Relaxed surfaces of YbNiSn (Pnma)

Miller indices refer to the conventional cell with roughly a = 7.0 Å, b = 4.5 Å, c = 7.6 Å. A slab's termination, or an adsorbate's site, needn't be the most stable one. Unless it was free, the lattice is the bulk crystal's, which may come from another functional.

A (101) slab (12 Ni, 12 Sn and 12 Yb atoms), relaxed in r2SCAN:
36
Lattice="4.4582 0 0 0 10.3924 0 0 0 28.9654" pbc="T T F"
Yb 3.344 9.498 7.743
Yb 1.115 4.432 7.756
Sn 3.344 2.244 7.88
Ni 1.115 7.511 8.302
Sn 3.344 6.488 8.615
Ni 1.115 1.289 8.667
Ni 3.344 4.178 9.765
Sn 1.115 9.433 9.922
Sn 1.115 3.145 10.617
Ni 3.344 8.387 10.722
Yb 3.344 0.997 10.869
Yb 1.115 6.332 10.9
Yb 3.344 4.043 12.764
Ni 1.115 1.972 12.961
Sn 3.344 7.213 13.047
Yb 1.115 9.397 13.047
Ni 1.115 6.193 13.912
Sn 3.344 1.109 14.014
Sn 1.115 3.794 14.951
Ni 3.344 9.102 15.053
Yb 3.344 5.899 15.919
Sn 1.115 8.082 15.918
Ni 3.344 2.931 16.005
Yb 1.115 0.86 16.202
Yb 1.115 3.906 18.096
Yb 3.344 8.963 18.065
Ni 1.115 6.909 18.243
Sn 3.344 1.758 18.348
Sn 3.344 5.863 19.043
Ni 1.115 0.725 19.2
Ni 3.344 3.614 20.298
Sn 1.115 8.808 20.351
Ni 3.344 7.784 20.664
Sn 1.115 2.659 21.085
Yb 3.344 0.471 21.209
Yb 1.115 5.798 21.222

A (210) slab (16 Ni, 16 Sn and 16 Yb atoms), relaxed in r2SCAN:
48
Lattice="7.553 0 0 0 11.4218 0 0 0 25.5703" pbc="T T F"
Yb 1.472 5.232 8.062
Yb 2.305 10.943 8.062
Ni 2.866 2.689 8.188
Ni 0.91 8.4 8.188
Sn 0.464 2.091 8.312
Sn 3.313 7.802 8.312
Sn 4.48 4.552 8.818
Sn 6.85 10.263 8.818
Yb 5.161 1.476 9.263
Yb 6.169 7.187 9.263
Ni 6.863 4.014 9.59
Ni 4.467 9.725 9.59
Ni 0.682 0.41 10.447
Ni 3.095 6.121 10.447
Yb 2.333 3.025 10.808
Yb 1.443 8.736 10.808
Sn 0.651 5.637 11.108
Sn 3.126 11.348 11.108
Sn 6.945 2.294 11.679
Sn 4.384 8.005 11.679
Yb 5.239 4.911 11.961
Yb 6.091 10.621 11.961
Ni 4.476 1.771 12.341
Ni 6.853 7.482 12.341
Ni 0.7 3.94 13.229
Ni 3.077 9.651 13.229
Yb 1.462 0.8 13.609
Yb 2.314 6.511 13.609
Sn 3.169 3.417 13.892
Sn 0.608 9.128 13.892
Sn 4.428 0.074 14.462
Sn 6.902 5.784 14.462
Yb 6.11 2.686 14.762
Yb 5.22 8.397 14.762
Ni 4.458 5.301 15.124
Ni 6.871 11.012 15.124
Ni 3.086 1.697 15.98
Ni 0.69 7.408 15.98
Yb 1.384 4.235 16.308
Yb 2.392 9.946 16.308
Sn 0.704 1.159 16.752
Sn 3.073 6.87 16.752
Sn 4.24 3.62 17.258
Sn 7.089 9.33 17.258
Ni 6.643 3.022 17.382
Ni 4.687 8.733 17.382
Yb 5.248 0.479 17.508
Yb 6.081 6.19 17.508

A (100) slab (8 Ni, 8 Sn and 8 Yb atoms), relaxed in r2SCAN:
24
Lattice="4.4582 0 0 0 7.553 0 0 0 29.2811" pbc="T T F"
Yb 1.115 5.368 7.819
Sn 1.115 0.75 8.759
Ni 3.344 6.835 9.031
Sn 3.344 4.347 9.743
Ni 1.115 3.099 9.763
Yb 3.344 1.455 10.906
Yb 1.115 6.101 11.18
Sn 1.115 3.13 12.391
Ni 3.344 4.46 12.501
Ni 1.115 0.678 13.236
Sn 3.344 6.92 13.339
Yb 3.344 2.308 14.526
Yb 1.115 5.245 14.755
Sn 1.115 0.633 15.942
Ni 3.344 6.875 16.046
Ni 1.115 3.093 16.78
Sn 3.344 4.423 16.89
Yb 3.344 1.452 18.101
Yb 1.115 6.098 18.375
Sn 1.115 3.206 19.538
Ni 3.344 4.454 19.518
Ni 1.115 0.718 20.25
Sn 3.344 6.803 20.522
Yb 3.344 2.185 21.462

A (201) slab (16 Ni, 16 Sn and 16 Yb atoms), relaxed in r2SCAN:
48
Lattice="4.4582 0 0 0 16.7077 0 0 0 28.0647" pbc="T T F"
Sn 3.344 14.03 8.085
Ni 1.115 15.156 8.133
Yb 3.344 0.467 8.237
Yb 3.344 8.323 8.529
Ni 3.344 11.586 8.777
Sn 1.115 10.378 8.895
Sn 3.344 3.415 9.354
Ni 1.115 2.262 9.832
Yb 1.115 5.493 9.972
Yb 1.115 13.217 10.213
Sn 1.115 16.424 10.277
Ni 1.115 8.343 10.597
Ni 3.344 15.265 10.863
Yb 3.344 10.452 11.256
Sn 3.344 7.239 11.449
Yb 3.344 1.295 11.811
Ni 3.344 4.645 11.808
Sn 1.115 3.387 12.281
Sn 3.344 13.344 12.573
Ni 1.115 12.08 13.02
Sn 1.115 9.467 13.188
Yb 1.115 15.442 13.249
Yb 1.115 6.31 13.472
Ni 3.344 8.324 13.911
Ni 1.115 1.555 14.153
Yb 3.344 3.569 14.593
Yb 3.344 11.144 14.816
Sn 3.344 0.412 14.876
Ni 3.344 14.506 15.045
Sn 1.115 13.243 15.492
Sn 3.344 6.492 15.784
Ni 1.115 5.233 16.256
Yb 1.115 8.583 16.253
Sn 1.115 2.64 16.615
Yb 1.115 16.134 16.809
Ni 1.115 11.321 17.201
Ni 3.344 1.535 17.468
Sn 3.344 10.163 17.788
Yb 3.344 13.37 17.852
Yb 3.344 4.385 18.092
Ni 3.344 7.617 18.233
Sn 1.115 6.463 18.711
Sn 3.344 16.208 19.17
Ni 1.115 15 19.288
Yb 1.115 1.556 19.536
Yb 1.115 9.412 19.828
Ni 3.344 11.43 19.932
Sn 1.115 12.556 19.979
